Relaxed structures from a DFT study of the reaction O-H* + SnBr4 → O-SnBr3* + HBr (first ligand exchange) on hydroxylated β-Ga2O3(010), with 5.8 terminal OH and 5.8 bridging OH per nm²

They can include metastable forms and reference structures, such as a clean host or a free molecule. Learned potentials proposed many of the starting structures, and made any amorphous part.

A slab (Br4Ga48H32O88Sn), relaxed in r2SCAN+rVV10 with the first 64 atoms held:
173
Lattice="11.595 0 0 -2.9132 11.8541 0 0 0 30" pbc="T T F"
H 0.086 2.013 6
H 5.876 2.017 6.003
H 3.481 5.823 6.08
H 9.279 5.826 6.08
H 0.776 6.104 6.14
H 6.575 6.106 6.142
H 3.143 9.469 6.338
H 8.938 9.467 6.337
O 2.661 6.245 6.365
O 8.458 6.245 6.366
O -0.102 5.953 6.536
O 5.697 5.956 6.537
O 2.764 10.25 6.752
O 8.56 10.249 6.75
O -0.211 1.915 6.909
O 5.583 1.913 6.912
H -0.789 7.461 7.335
H 5.008 7.463 7.335
H 4.661 0.448 7.402
H 10.461 0.448 7.402
H -1.98 11.414 7.382
H 3.818 11.414 7.382
H 4.384 3.201 7.571
H 10.173 3.206 7.567
Ga 0.117 4.928 8.009
Ga 5.914 4.929 8.009
Ga 2.827 6.977 7.999
Ga 8.624 6.977 8
O 1.466 0.061 8.066
O 7.263 0.061 8.067
O -1.32 7.886 8.054
O 4.477 7.888 8.054
O 1.3 11.826 8.139
O 7.098 11.827 8.137
O 1.547 3.789 8.156
O 7.344 3.789 8.156
O 4.306 3.982 8.152
O 10.102 3.982 8.155
O 1.374 8.075 8.207
O 7.172 8.075 8.207
Ga 1.709 9.922 8.244
Ga 7.506 9.922 8.243
Ga 1.116 1.959 8.26
Ga 6.912 1.959 8.261
Ga 2.921 4.041 9.534
Ga 8.717 4.042 9.535
Ga 4.236 1.048 9.645
Ga 10.034 1.049 9.644
O 2.686 2.036 9.598
O 8.483 2.036 9.598
O 0.06 5.902 9.586
O 5.857 5.903 9.587
O 2.857 5.961 9.554
O 8.654 5.961 9.555
Ga -0.029 7.827 9.558
Ga 5.768 7.827 9.558
O 0.17 9.835 9.603
O 5.967 9.835 9.604
Ga -1.381 10.825 9.586
Ga 4.416 10.825 9.586
O 2.834 9.941 9.747
O 8.632 9.941 9.747
O 0.026 1.931 9.768
O 5.823 1.93 9.769
O 9.949 3.974 11.048
O -1.29 7.889 11.038
O 4.51 7.877 11.043
O 7.34 3.844 11.129
O 1.54 3.852 11.139
O 4.149 3.988 11.053
Ga -0.037 4.841 11.076
Ga 5.765 4.846 11.083
Ga 2.899 7.005 11.069
Ga 8.701 7.01 11.064
O 1.329 8.018 11.134
O 7.129 8.01 11.143
O 10.074 0.045 11.188
O 4.269 0.051 11.189
Ga 1.326 1.877 11.224
Ga 7.129 1.869 11.211
Ga 1.543 9.995 11.203
Ga 7.346 9.988 11.217
O -1.405 11.821 11.153
O 4.399 11.813 11.153
Ga 8.784 4.041 12.562
Ga 2.984 4.06 12.573
O 0.039 5.905 12.577
O 5.855 5.888 12.599
O 2.808 5.976 12.592
O 8.623 5.958 12.571
Ga -0.122 7.822 12.561
Ga 5.678 7.804 12.573
O 0.085 9.818 12.648
Ga 10.159 1.046 12.739
Ga 4.344 1.075 12.724
O 5.969 1.918 12.737
O 8.582 2.043 12.653
O 2.77 2.072 12.66
O 5.898 9.79 12.654
O 2.701 9.948 12.73
O 8.503 9.943 12.746
Ga -1.489 10.822 12.708
Ga 4.327 10.792 12.694
O 0.167 1.925 12.753
O 4.257 4.008 14.019
O 10.091 4.013 14.013
O -1.425 7.848 14.011
O 4.408 7.854 14.016
O 7.447 3.913 14.135
Ga 0.068 4.927 14.119
Ga 5.861 4.861 14.13
Ga 8.597 6.936 14.113
Ga 2.804 7.003 14.124
O 1.218 7.95 14.131
O 1.487 0 14.247
Ga 7.233 1.884 14.215
O 1.603 3.919 14.2
O 7.063 7.945 14.196
Ga 1.435 9.976 14.21
O 4.379 11.802 14.25
O 10.098 0.009 14.27
O 4.29 0.059 14.27
Ga 1.411 1.923 14.264
Ga 7.26 9.939 14.262
Ga 8.98 3.976 15.513
Ga -0.314 7.887 15.511
O 5.871 2.073 15.605
O 8.582 2.143 15.594
O 2.796 2.18 15.628
Ga 3.177 4.042 15.564
O 2.796 5.946 15.639
O 5.872 5.92 15.643
Ga 5.489 7.823 15.562
O 0.087 9.717 15.593
O 5.872 9.683 15.624
O 2.798 9.784 15.597
O 0.045 1.923 15.724
O 8.625 5.867 15.651
O 0.043 5.997 15.656
O 8.627 9.937 15.713
Ga 10.005 1.006 15.818
Ga 4.284 1.13 15.772
Ga 4.383 10.731 15.753
Ga -1.336 10.856 15.797
H -0.096 2.752 16.228
H 8.764 9.112 16.225
H -0.409 5.494 16.374
H 5.362 5.455 16.369
H 3.306 6.414 16.364
H 9.075 6.372 16.37
H 6.281 2.228 16.486
H 2.391 9.631 16.48
O 10.297 4.038 16.866
O -1.63 7.823 16.865
O 4.251 4.347 17.012
O 4.416 7.517 17.01
O 9.749 0.195 17.405
O 4.403 0.282 17.389
H 1.363 0.697 17.41
O 4.261 11.585 17.369
O -1.1 11.7 17.371
H 7.334 11.231 17.513
H 4.543 3.646 17.607
H 4.123 8.22 17.603
H 5.197 11.815 17.638
H 3.468 0.05 17.654
H 10.005 3.834 17.76
H -1.339 8.029 17.759
Br 6.525 2.531 18.716
Br 2.151 9.325 18.711
Sn 5.8 -0.001 19.01
Br 3.928 0.543 20.589
Br 4.785 11.296 20.555

A slab (Br4Ga48H32O88Sn), relaxed in r2SCAN+rVV10 with the first 64 atoms held:
173
Lattice="11.595 0 0 -2.9132 11.8541 0 0 0 30" pbc="T T F"
H 0.086 2.013 6
H 5.876 2.017 6.003
H 3.481 5.823 6.08
H 9.279 5.826 6.08
H 0.776 6.104 6.14
H 6.575 6.106 6.142
H 3.143 9.469 6.338
H 8.938 9.467 6.337
O 2.661 6.245 6.365
O 8.458 6.245 6.366
O -0.102 5.953 6.536
O 5.697 5.956 6.537
O 2.764 10.25 6.752
O 8.56 10.249 6.75
O -0.211 1.915 6.909
O 5.583 1.913 6.912
H -0.789 7.461 7.335
H 5.008 7.463 7.335
H 4.661 0.448 7.402
H 10.461 0.448 7.402
H -1.98 11.414 7.382
H 3.818 11.414 7.382
H 4.384 3.201 7.571
H 10.173 3.206 7.567
Ga 0.117 4.928 8.009
Ga 5.914 4.929 8.009
Ga 2.827 6.977 7.999
Ga 8.624 6.977 8
O 1.466 0.061 8.066
O 7.263 0.061 8.067
O -1.32 7.886 8.054
O 4.477 7.888 8.054
O 1.3 11.826 8.139
O 7.098 11.827 8.137
O 1.547 3.789 8.156
O 7.344 3.789 8.156
O 4.306 3.982 8.152
O 10.102 3.982 8.155
O 1.374 8.075 8.207
O 7.172 8.075 8.207
Ga 1.709 9.922 8.244
Ga 7.506 9.922 8.243
Ga 1.116 1.959 8.26
Ga 6.912 1.959 8.261
Ga 2.921 4.041 9.534
Ga 8.717 4.042 9.535
Ga 4.236 1.048 9.645
Ga 10.034 1.049 9.644
O 2.686 2.036 9.598
O 8.483 2.036 9.598
O 0.06 5.902 9.586
O 5.857 5.903 9.587
O 2.857 5.961 9.554
O 8.654 5.961 9.555
Ga -0.029 7.827 9.558
Ga 5.768 7.827 9.558
O 0.17 9.835 9.603
O 5.967 9.835 9.604
Ga -1.381 10.825 9.586
Ga 4.416 10.825 9.586
O 2.834 9.941 9.747
O 8.632 9.941 9.747
O 0.026 1.931 9.768
O 5.823 1.93 9.769
O 9.947 3.976 11.049
O -1.29 7.887 11.042
O 4.511 7.876 11.044
O 1.541 3.85 11.138
O 7.34 3.848 11.13
O 4.149 3.985 11.052
Ga -0.037 4.838 11.07
Ga 5.763 4.845 11.08
Ga 2.898 7.004 11.071
Ga 8.702 7.003 11.074
O 1.328 8.016 11.136
O 7.132 8.009 11.142
O 4.271 0.047 11.187
O 10.076 0.045 11.187
Ga 1.329 1.877 11.221
Ga 7.129 1.872 11.21
Ga 1.544 9.99 11.206
Ga 7.345 9.987 11.214
O -1.405 11.821 11.151
O 4.398 11.815 11.15
O 8.577 2.047 12.648
Ga 8.781 4.049 12.566
Ga 2.988 4.057 12.574
O 0.039 5.901 12.57
O 5.854 5.884 12.596
O 2.811 5.975 12.595
O 8.627 5.965 12.594
Ga -0.128 7.818 12.574
Ga 5.683 7.8 12.572
O 0.084 9.816 12.649
O 5.899 9.794 12.647
Ga 4.35 1.065 12.725
Ga 10.157 1.056 12.731
O 5.969 1.918 12.736
O 2.776 2.062 12.657
O 2.696 9.948 12.737
Ga -1.485 10.825 12.704
Ga 4.322 10.789 12.685
O 0.172 1.923 12.751
O 8.506 9.946 12.75
O 4.266 3.999 14.016
O 10.091 3.989 14.009
O -1.418 7.859 14.029
O 4.412 7.859 14.016
O 7.453 3.913 14.142
Ga 0.073 4.895 14.09
Ga 5.866 4.858 14.126
Ga 2.807 7.006 14.126
Ga 8.606 6.95 14.146
O 1.223 7.956 14.139
Ga 7.241 1.884 14.212
O 1.621 3.903 14.182
O 7.059 7.946 14.18
Ga 7.256 9.947 14.241
Ga 1.414 9.966 14.218
O -1.429 11.846 14.248
O 4.368 11.802 14.239
O 10.074 0.027 14.263
O 4.284 0.05 14.274
Ga 1.427 1.915 14.255
Ga 8.986 3.99 15.518
Ga -0.305 7.855 15.545
O 5.875 2.063 15.598
O 8.586 2.144 15.603
O 2.803 2.175 15.637
Ga 3.189 4.039 15.561
O 2.819 5.941 15.636
O 5.888 5.918 15.637
O 0.088 5.958 15.603
Ga 5.511 7.823 15.552
O 0.052 9.702 15.606
O 5.872 9.691 15.604
O 2.778 9.797 15.614
O 0.067 1.942 15.731
O 8.652 5.88 15.681
Ga 4.375 10.721 15.728
Ga 10.028 1.035 15.804
Ga 4.288 1.121 15.774
O 8.575 9.934 15.76
Ga -1.371 10.837 15.799
H -0.09 2.777 16.226
H -0.345 5.481 16.345
H 5.383 5.459 16.367
H 3.325 6.407 16.362
H 9.158 6.386 16.382
H 6.286 2.238 16.475
H 2.388 9.645 16.504
H 8.024 10.258 16.502
O 10.321 3.996 16.858
O 4.26 4.34 17.013
O -1.363 7.505 17.021
O 4.438 7.527 17.002
H 1.489 0.805 17.249
O 4.323 11.595 17.343
O -1.106 11.751 17.336
O 7.029 11.815 17.276
O 4.45 0.293 17.404
H 4.55 3.637 17.606
H -1.606 8.237 17.591
H 4.175 8.228 17.61
H 5.259 11.718 17.635
H 3.531 0.037 17.68
H 10.02 3.993 17.772
H 10.375 0.313 18.062
Br 6.595 2.572 18.675
Br 2.269 9.383 18.782
Sn 5.888 0.042 19.009
Br 4.962 11.418 20.491
Br 4.061 0.607 20.632

A slab (Br4Ga48H32O88Sn), relaxed in r2SCAN+rVV10 with the first 64 atoms held:
173
Lattice="11.595 0 0 -2.9132 11.8541 0 0 0 30" pbc="T T F"
H 0.086 2.013 6
H 5.876 2.017 6.003
H 3.481 5.823 6.08
H 9.279 5.826 6.08
H 0.776 6.104 6.14
H 6.575 6.106 6.142
H 3.143 9.469 6.338
H 8.938 9.467 6.337
O 2.661 6.245 6.365
O 8.458 6.245 6.366
O -0.102 5.953 6.536
O 5.697 5.956 6.537
O 2.764 10.25 6.752
O 8.56 10.249 6.75
O -0.211 1.915 6.909
O 5.583 1.913 6.912
H -0.789 7.461 7.335
H 5.008 7.463 7.335
H 4.661 0.448 7.402
H 10.461 0.448 7.402
H -1.98 11.414 7.382
H 3.818 11.414 7.382
H 4.384 3.201 7.571
H 10.173 3.206 7.567
Ga 0.117 4.928 8.009
Ga 5.914 4.929 8.009
Ga 2.827 6.977 7.999
Ga 8.624 6.977 8
O 1.466 0.061 8.066
O 7.263 0.061 8.067
O -1.32 7.886 8.054
O 4.477 7.888 8.054
O 1.3 11.826 8.139
O 7.098 11.827 8.137
O 1.547 3.789 8.156
O 7.344 3.789 8.156
O 4.306 3.982 8.152
O 10.102 3.982 8.155
O 1.374 8.075 8.207
O 7.172 8.075 8.207
Ga 1.709 9.922 8.244
Ga 7.506 9.922 8.243
Ga 1.116 1.959 8.26
Ga 6.912 1.959 8.261
Ga 2.921 4.041 9.534
Ga 8.717 4.042 9.535
Ga 4.236 1.048 9.645
Ga 10.034 1.049 9.644
O 2.686 2.036 9.598
O 8.483 2.036 9.598
O 0.06 5.902 9.586
O 5.857 5.903 9.587
O 2.857 5.961 9.554
O 8.654 5.961 9.555
Ga -0.029 7.827 9.558
Ga 5.768 7.827 9.558
O 0.17 9.835 9.603
O 5.967 9.835 9.604
Ga -1.381 10.825 9.586
Ga 4.416 10.825 9.586
O 2.834 9.941 9.747
O 8.632 9.941 9.747
O 0.026 1.931 9.768
O 5.823 1.93 9.769
O 4.149 3.982 11.046
O -1.291 7.88 11.045
O 4.509 7.883 11.042
O 1.542 3.847 11.132
O 7.342 3.849 11.135
O 9.946 3.979 11.051
Ga -0.035 4.838 11.069
Ga 5.762 4.838 11.069
Ga 2.899 7.007 11.072
Ga 8.699 6.998 11.081
O 1.327 8.014 11.137
O 7.133 8.013 11.143
O 4.4 11.818 11.145
O 4.273 0.049 11.193
O 10.073 0.047 11.189
Ga 1.332 1.869 11.219
Ga 7.129 1.873 11.209
Ga 1.542 9.991 11.206
Ga 7.35 9.99 11.216
O -1.401 11.814 11.155
Ga 8.787 4.048 12.571
Ga 2.981 4.052 12.561
O 0.034 5.892 12.575
O 5.862 5.898 12.57
O 2.815 5.972 12.592
O 8.62 5.965 12.608
Ga -0.126 7.811 12.575
Ga 5.682 7.813 12.568
Ga 4.352 1.06 12.743
Ga 10.155 1.056 12.737
O 0.174 1.916 12.742
O 5.966 1.923 12.725
O 2.778 2.056 12.658
O 8.576 2.054 12.657
O 0.09 9.807 12.651
O 5.895 9.797 12.653
O 2.698 9.947 12.735
O 8.507 9.948 12.75
Ga -1.478 10.82 12.714
Ga 4.321 10.795 12.678
O 4.281 4.016 13.991
O 10.077 3.982 14.021
O 4.41 7.842 14.021
O -1.408 7.854 14.035
Ga 0.065 4.881 14.095
Ga 5.878 4.88 14.089
Ga 2.811 6.977 14.138
O 1.236 7.937 14.148
Ga 7.221 1.897 14.213
O 1.631 3.915 14.157
O 7.445 3.899 14.17
Ga 8.607 6.958 14.16
O 7.061 7.963 14.181
Ga 1.425 9.959 14.219
Ga 7.263 9.957 14.249
O 4.359 11.822 14.219
O 4.287 0.042 14.297
O 10.064 0.029 14.265
Ga 1.418 1.902 14.254
O -1.42 11.83 14.265
Ga 3.196 4.025 15.516
Ga 8.989 3.97 15.543
Ga -0.286 7.847 15.547
Ga 5.516 7.84 15.546
O 0.03 1.977 15.637
O 5.833 2.024 15.586
O 2.778 2.184 15.623
O 0.099 5.939 15.611
O 5.935 5.946 15.592
O 0.073 9.697 15.596
O 5.856 9.704 15.63
O 2.809 9.785 15.606
O 8.56 2.111 15.654
O 2.851 5.914 15.673
O 8.667 5.875 15.685
Ga 4.38 10.76 15.718
Ga 10.036 1.019 15.831
Ga 4.238 1.102 15.812
O 8.565 9.915 15.751
Ga -1.375 10.802 15.815
H -0.038 2.75 16.23
H 5.788 2.801 16.184
H 5.486 5.467 16.332
H -0.345 5.474 16.356
H 3.403 6.401 16.364
H 9.17 6.374 16.389
H 2.414 9.652 16.496
H 8.037 10.304 16.488
O 4.543 4.08 16.806
H 7.361 0.939 16.949
O 10.301 3.997 16.888
O -1.333 7.512 17.028
O 4.476 7.458 17.013
O 7.172 0.011 17.192
O 7.403 11.847 17.289
O -1.099 11.584 17.412
O 4.383 0.385 17.495
H 4.161 8.158 17.6
H -1.562 8.254 17.593
H 1.038 0.199 17.744
H 4.395 3.86 17.731
H 3.473 0.112 17.786
H 9.989 3.937 17.797
H 6.677 11.772 17.925
Br 2.404 9.438 18.712
Br 6.639 2.631 18.827
Sn 5.945 0.123 19.002
Br 5.154 11.362 20.249
Br 4.218 0.501 20.774

A slab (Br4Ga48H32O88Sn), relaxed in r2SCAN+rVV10 with the first 64 atoms held:
173
Lattice="11.595 0 0 -2.9132 11.8541 0 0 0 30" pbc="T T F"
H 0.086 2.013 6
H 5.876 2.017 6.003
H 3.481 5.823 6.08
H 9.279 5.826 6.08
H 0.776 6.104 6.14
H 6.575 6.106 6.142
H 3.143 9.469 6.338
H 8.938 9.467 6.337
O 2.661 6.245 6.366
O 8.458 6.245 6.366
O -0.102 5.953 6.536
O 5.697 5.956 6.538
O 8.56 10.249 6.75
O 2.764 10.25 6.752
O -0.211 1.915 6.909
O 5.583 1.913 6.912
H -0.789 7.461 7.334
H 5.008 7.463 7.335
H 4.661 0.448 7.402
H 10.461 0.448 7.402
H -1.98 11.414 7.382
H 3.818 11.414 7.382
H 4.384 3.201 7.571
H 10.173 3.206 7.567
Ga 0.117 4.928 8.009
Ga 5.914 4.929 8.009
Ga 2.827 6.977 7.999
Ga 8.624 6.977 8
O 1.466 0.061 8.066
O 7.262 0.062 8.067
O -1.32 7.886 8.054
O 4.476 7.888 8.054
O 1.3 11.826 8.138
O 7.098 11.827 8.137
O 1.547 3.789 8.156
O 7.344 3.789 8.156
O 4.306 3.982 8.152
O 10.102 3.982 8.155
O 1.374 8.075 8.206
O 7.172 8.075 8.206
Ga 1.709 9.922 8.244
Ga 7.506 9.922 8.244
Ga 1.116 1.959 8.26
Ga 6.912 1.959 8.261
Ga 2.921 4.041 9.534
Ga 8.717 4.042 9.535
Ga 4.236 1.048 9.644
Ga 10.034 1.049 9.644
O 2.686 2.036 9.598
O 8.483 2.036 9.598
O 0.06 5.902 9.586
O 5.857 5.903 9.587
O 2.857 5.961 9.554
O 8.654 5.961 9.554
Ga -0.03 7.827 9.558
Ga 5.768 7.827 9.558
O 0.17 9.834 9.603
O 5.967 9.835 9.604
Ga -1.381 10.825 9.586
Ga 4.416 10.825 9.586
O 2.834 9.941 9.747
O 8.632 9.941 9.747
O 0.026 1.931 9.768
O 5.823 1.93 9.769
O 4.149 3.982 11.046
O -1.291 7.88 11.046
O 4.509 7.882 11.043
O 1.542 3.847 11.133
O 7.342 3.849 11.135
O 9.946 3.979 11.051
Ga -0.035 4.838 11.069
Ga 5.762 4.839 11.07
Ga 2.899 7.007 11.071
Ga 8.699 6.998 11.08
O 1.327 8.014 11.137
O 7.133 8.013 11.143
O 4.401 11.818 11.145
O 4.273 0.049 11.193
O 10.073 0.047 11.189
Ga 1.332 1.869 11.22
Ga 7.129 1.872 11.208
Ga 1.542 9.991 11.206
Ga 7.35 9.99 11.216
O -1.401 11.814 11.155
Ga 8.787 4.048 12.57
Ga 2.98 4.053 12.561
O 0.033 5.893 12.575
O 5.862 5.897 12.572
O 2.814 5.973 12.591
O 8.62 5.964 12.607
Ga -0.126 7.812 12.575
Ga 5.682 7.812 12.569
Ga 4.352 1.06 12.743
Ga 10.155 1.055 12.737
O 0.174 1.915 12.742
O 5.966 1.923 12.725
O 2.778 2.057 12.658
O 8.576 2.053 12.656
O 0.09 9.808 12.652
O 5.896 9.796 12.653
O 2.698 9.948 12.735
Ga -1.479 10.82 12.714
Ga 4.321 10.794 12.676
O 8.507 9.948 12.75
O 4.279 4.017 13.992
O 10.077 3.981 14.021
O 4.41 7.843 14.021
O -1.409 7.854 14.035
Ga 0.064 4.881 14.095
Ga 5.877 4.877 14.09
Ga 2.81 6.979 14.137
O 1.235 7.938 14.147
Ga 7.223 1.896 14.21
O 1.63 3.916 14.157
O 7.446 3.899 14.17
Ga 8.607 6.956 14.16
O 7.061 7.961 14.183
Ga 1.425 9.961 14.22
O 4.361 11.821 14.217
O 4.287 0.044 14.298
O 10.066 0.028 14.265
Ga 1.418 1.903 14.253
Ga 7.264 9.956 14.25
O -1.42 11.83 14.265
Ga 3.193 4.027 15.516
Ga 8.988 3.97 15.543
Ga -0.288 7.847 15.547
Ga 5.516 7.838 15.547
O 0.03 1.978 15.638
O 5.833 2.029 15.58
O 2.776 2.185 15.622
O 0.097 5.939 15.612
O 5.931 5.943 15.595
O 0.074 9.697 15.598
O 5.857 9.702 15.63
O 2.809 9.787 15.608
O 8.56 2.109 15.653
O 2.848 5.917 15.671
O 8.666 5.874 15.685
Ga 4.381 10.759 15.716
Ga 10.037 1.019 15.831
Ga 4.239 1.108 15.812
O 8.567 9.917 15.754
Ga -1.373 10.805 15.815
H -0.039 2.752 16.229
H 5.815 2.787 16.199
H 5.478 5.464 16.334
H -0.347 5.473 16.355
H 3.398 6.403 16.363
H 9.171 6.374 16.388
H 2.413 9.659 16.499
H 8.039 10.309 16.49
O 4.53 4.086 16.814
H 7.383 0.94 16.942
O 10.299 3.996 16.888
O -1.336 7.511 17.027
O 4.474 7.459 17.013
O 7.18 0.015 17.186
O 7.406 11.847 17.288
O -1.09 11.591 17.409
O 4.393 0.395 17.496
H 4.164 8.16 17.6
H -1.578 8.256 17.583
H 1.054 0.221 17.735
H 4.371 3.876 17.739
H 3.486 0.119 17.789
H 9.986 3.937 17.796
H 6.685 11.776 17.931
Br 2.424 9.456 18.724
Br 6.66 2.649 18.805
Sn 5.963 0.141 18.997
Br 5.179 11.395 20.242
Br 4.248 0.537 20.777

A slab (Br3Ga48H31O88Sn), relaxed in r2SCAN+rVV10 with the first 64 atoms held:
171
Lattice="11.595 0 0 -2.9132 11.8541 0 0 0 30" pbc="T T F"
H 0.086 2.013 6
H 5.876 2.017 6.003
H 3.481 5.823 6.08
H 9.279 5.826 6.08
H 0.776 6.104 6.14
H 6.575 6.106 6.142
H 3.143 9.469 6.338
H 8.938 9.467 6.337
O 2.661 6.245 6.365
O 8.458 6.245 6.366
O -0.102 5.953 6.536
O 5.697 5.956 6.537
O 2.764 10.25 6.752
O 8.56 10.249 6.75
O -0.211 1.915 6.909
O 5.583 1.913 6.912
H -0.789 7.461 7.335
H 5.008 7.463 7.335
H 4.661 0.448 7.402
H 10.461 0.448 7.402
H -1.98 11.414 7.382
H 3.818 11.414 7.382
H 4.384 3.201 7.571
H 10.173 3.206 7.567
Ga 0.117 4.928 8.009
Ga 5.914 4.929 8.009
Ga 2.827 6.977 7.999
Ga 8.624 6.977 8
O 1.466 0.061 8.066
O 7.263 0.061 8.067
O -1.32 7.886 8.054
O 4.477 7.888 8.054
O 1.3 11.826 8.139
O 7.098 11.827 8.137
O 1.547 3.789 8.156
O 7.344 3.789 8.156
O 4.306 3.982 8.152
O 10.102 3.982 8.155
O 1.374 8.075 8.207
O 7.172 8.075 8.207
Ga 1.709 9.922 8.244
Ga 7.506 9.922 8.243
Ga 1.116 1.959 8.26
Ga 6.912 1.959 8.261
Ga 2.921 4.041 9.534
Ga 8.717 4.042 9.535
Ga 4.236 1.048 9.645
Ga 10.034 1.049 9.644
O 2.686 2.036 9.598
O 8.483 2.036 9.598
O 0.06 5.902 9.586
O 5.857 5.903 9.587
O 2.857 5.961 9.554
O 8.654 5.961 9.555
Ga -0.029 7.827 9.558
Ga 5.768 7.827 9.558
O 0.17 9.835 9.603
O 5.967 9.835 9.604
Ga -1.381 10.825 9.586
Ga 4.416 10.825 9.586
O 2.834 9.941 9.747
O 8.632 9.941 9.747
O 0.026 1.931 9.768
O 5.823 1.93 9.769
O 4.156 3.985 11.05
O -1.292 7.885 11.038
O 4.508 7.874 11.045
O 1.541 3.849 11.131
O 7.338 3.854 11.136
O 9.942 3.98 11.055
Ga -0.04 4.838 11.07
Ga 5.767 4.854 11.094
Ga 2.895 7.009 11.058
Ga 8.7 7.003 11.072
O 1.329 8.017 11.135
O 7.128 8.008 11.137
O 10.069 0.047 11.186
O 4.276 0.05 11.188
Ga 1.326 1.872 11.22
Ga 7.125 1.874 11.217
Ga 1.546 9.995 11.21
Ga 7.347 9.992 11.211
O -1.401 11.819 11.154
O 4.393 11.815 11.156
Ga 2.987 4.045 12.554
Ga 8.773 4.05 12.58
O 0.042 5.902 12.569
O 5.841 5.889 12.622
O 2.813 5.963 12.572
O 8.616 5.968 12.592
Ga -0.129 7.824 12.564
Ga 5.683 7.806 12.562
O 0.091 9.815 12.639
O 5.891 9.79 12.645
Ga 4.351 1.07 12.727
Ga 10.145 1.064 12.731
O 0.168 1.918 12.741
O 5.965 1.931 12.743
O 2.776 2.067 12.662
O 8.566 2.058 12.651
O 2.707 9.938 12.742
O 8.508 9.941 12.738
Ga -1.48 10.82 12.71
Ga 4.323 10.803 12.705
O 4.271 4.027 14.03
O 10.057 4.001 14.025
O 4.397 7.846 14.036
O -1.413 7.87 14.016
Ga 0.044 4.887 14.087
Ga 2.791 7 14.081
Ga 8.616 6.957 14.14
O 1.236 7.969 14.136
O 10.063 0.02 14.243
Ga 7.224 1.887 14.231
O 1.604 3.895 14.16
O 7.431 3.918 14.182
Ga 5.871 4.893 14.18
O 7.06 7.951 14.15
Ga 1.434 9.977 14.221
Ga 7.251 9.96 14.227
O 4.276 0.054 14.259
Ga 1.396 1.89 14.265
O -1.427 11.831 14.264
O 4.366 11.812 14.252
Ga 3.122 4.018 15.478
Ga 5.566 7.844 15.499
Ga -0.295 7.864 15.528
O 5.831 2.037 15.624
O 8.59 2.127 15.598
O 2.798 2.183 15.649
Ga 8.968 3.983 15.576
O 2.763 5.899 15.582
O 0.094 5.966 15.584
O 0.051 9.713 15.58
O 5.824 9.68 15.595
O 0.03 1.945 15.657
O 8.667 5.897 15.671
O 5.838 5.953 15.703
O 2.74 9.862 15.725
O 8.546 9.894 15.723
Ga 10.015 1 15.819
Ga 4.24 1.056 15.818
Ga -1.403 10.806 15.815
Ga 4.378 10.794 15.803
H -0.088 2.754 16.202
H -0.356 5.476 16.314
H 3.152 6.391 16.335
H 9.168 6.402 16.376
H 6.273 2.239 16.465
H 2.204 10.241 16.455
H 8.01 10.257 16.467
O 10.401 4.019 16.822
O 4.355 7.409 17.048
O -1.287 7.511 17.037
O 4.126 4.25 17.117
O 4.47 0.057 17.302
O 7.308 11.816 17.279
O -1.211 11.554 17.436
O 4.499 11.592 17.408
H -1.671 8.259 17.502
H 0.883 0.11 17.741
H 10.125 4.049 17.744
Sn 5.568 5.719 17.726
H 4.216 8.077 17.732
H 0.681 11.747 17.698
H 6.445 11.677 17.703
H 3.625 11.825 17.753
H 3.833 3.738 17.881
Br 7.267 3.807 18.049
Br 7.218 7.624 18.214
Br 4.434 5.649 19.967
